Relaxed structures: P-31m InSiTe3(0001) on Fm-3m SrF2(111)

1 cell of InSiTe3(0001) on 3 of SrF2(111), with [2-1-10] along [1-21]; the film is strained by −0.1% and −0.1% in the plane and +0.3% along its normal. The learned potential PET-MAD placed the film on the substrate, for up to three pairs of terminations. DFT then relaxed up to 6 Å on each side of the interface, with the rest of the substrate held and the rest of the film rigid, and the same atoms of each slab alone.

The interface (36 F, 8 In, 8 Si, 18 Sr and 24 Te atoms), relaxed in r2SCAN+rVV10:
94
Lattice="0 7.0715 0 -6.1241 -3.5358 0 0 0 60.48" pbc="T T F"
F -6.12 -3.534 7.013
F -4.078 0.002 7.013
F -2.037 3.538 7.013
Sr -6.122 1.178 7.829
Sr -2.039 1.178 7.829
Sr -4.081 4.714 7.829
F -6.12 -1.179 8.667
F -4.079 2.357 8.667
F -2.038 5.893 8.667
F -4.081 -2.356 10.305
F -6.123 1.18 10.305
F -2.04 1.18 10.305
Sr -2.043 -1.178 11.145
Sr -4.085 2.357 11.145
Sr -0.002 2.357 11.145
F -4.083 0 11.982
F 0 0 11.982
F -2.041 3.536 11.982
F -2.041 -1.179 13.648
F -4.083 2.357 13.648
F 0 2.357 13.648
Sr -4.083 0 14.482
Sr 0 0 14.482
Sr -2.041 3.536 14.482
F -4.083 -2.357 15.315
F -2.041 1.179 15.315
F 0 4.714 15.315
F -4.083 0 16.982
F 0 0 16.982
F -2.041 3.536 16.982
Sr -4.083 -2.357 17.815
Sr -2.041 1.179 17.815
Sr 0 4.714 17.815
F -2.041 -1.179 18.649
F -4.083 2.357 18.649
F 0 2.357 18.649
F -4.083 -2.357 20.315
F -2.041 1.179 20.315
F 0 4.714 20.315
Sr -4.083 2.357 21.148
Sr 0 2.357 21.148
Sr -2.041 5.892 21.148
F -4.081 -0.002 21.983
F 0 0.002 21.983
F -2.043 3.534 21.983
F -6.123 -1.172 23.621
F -4.089 2.352 23.621
F -2.033 5.888 23.621
Sr -6.123 -3.535 24.462
Sr -4.08 -0.002 24.462
Sr -2.042 3.534 24.462
F -6.123 1.177 25.31
F -2.04 1.177 25.256
F -4.081 4.713 25.256
Te -6.112 -3.497 28.135
Te -4.031 -0.03 28.134
Te -2.069 3.505 28.136
Si -6.111 1.171 28.844
In -2.028 1.17 30.016
In -4.069 4.707 30.016
Si -6.11 1.171 31.156
Te -6.109 -1.226 31.904
Te -2.061 -1.168 31.905
Te -4.034 2.368 31.903
Te -6.107 -3.506 35.324
Te -4.031 -0.026 35.323
Te -2.057 3.509 35.325
Si -6.106 1.17 36.068
In -2.022 1.168 37.225
In -4.066 4.704 37.222
Si -6.107 1.172 38.379
Te -6.104 -1.223 39.123
Te -2.057 -1.165 39.124
Te -4.033 2.371 39.123
Te -6.107 -3.506 42.554
Te -4.031 -0.026 42.553
Te -2.057 3.509 42.555
Si -6.106 1.17 43.298
In -2.022 1.168 44.455
In -4.066 4.704 44.452
Si -6.107 1.172 45.609
Te -6.104 -1.223 46.353
Te -2.057 -1.165 46.354
Te -4.033 2.371 46.353
Te -6.107 -3.506 49.784
Te -4.031 -0.026 49.783
Te -2.057 3.509 49.784
Si -6.106 1.17 50.528
In -2.019 1.17 51.675
In -4.062 4.702 51.672
Si -6.109 1.166 52.827
Te -6.103 -1.232 53.568
Te -2.062 -1.17 53.566
Te -4.033 2.365 53.565

The strained slab of P-31m InSiTe3(0001) alone (8 In, 8 Si and 24 Te atoms), relaxed in r2SCAN+rVV10:
40
Lattice="0 7.0715 0 -6.1241 -3.5358 0 0 0 38.4" pbc="T T F"
Te -6.101 -3.504 6.498
Te -4.026 -0.026 6.496
Te -2.05 3.509 6.499
Si -6.1 1.172 7.24
In -2.017 1.17 8.384
In -4.058 4.708 8.383
Si -6.099 1.171 9.551
Te -6.098 -1.23 10.279
Te -2.054 -1.166 10.28
Te -4.019 2.372 10.279
Te -6.094 -3.506 13.629
Te -4.018 -0.026 13.627
Te -2.044 3.508 13.629
Si -6.093 1.17 14.372
In -2.009 1.168 15.529
In -4.052 4.704 15.526
Si -6.094 1.172 16.683
Te -6.091 -1.223 17.428
Te -2.044 -1.165 17.428
Te -4.02 2.371 17.427
Te -6.094 -3.506 20.858
Te -4.018 -0.026 20.857
Te -2.044 3.508 20.859
Si -6.093 1.17 21.602
In -2.009 1.168 22.759
In -4.052 4.704 22.756
Si -6.094 1.172 23.913
Te -6.091 -1.223 24.658
Te -2.044 -1.165 24.658
Te -4.02 2.371 24.657
Te -6.094 -3.506 28.088
Te -4.018 -0.026 28.087
Te -2.044 3.508 28.089
Si -6.093 1.17 28.832
In -2.006 1.17 29.98
In -4.049 4.702 29.976
Si -6.096 1.166 31.131
Te -6.09 -1.232 31.872
Te -2.049 -1.17 31.87
Te -4.02 2.365 31.869
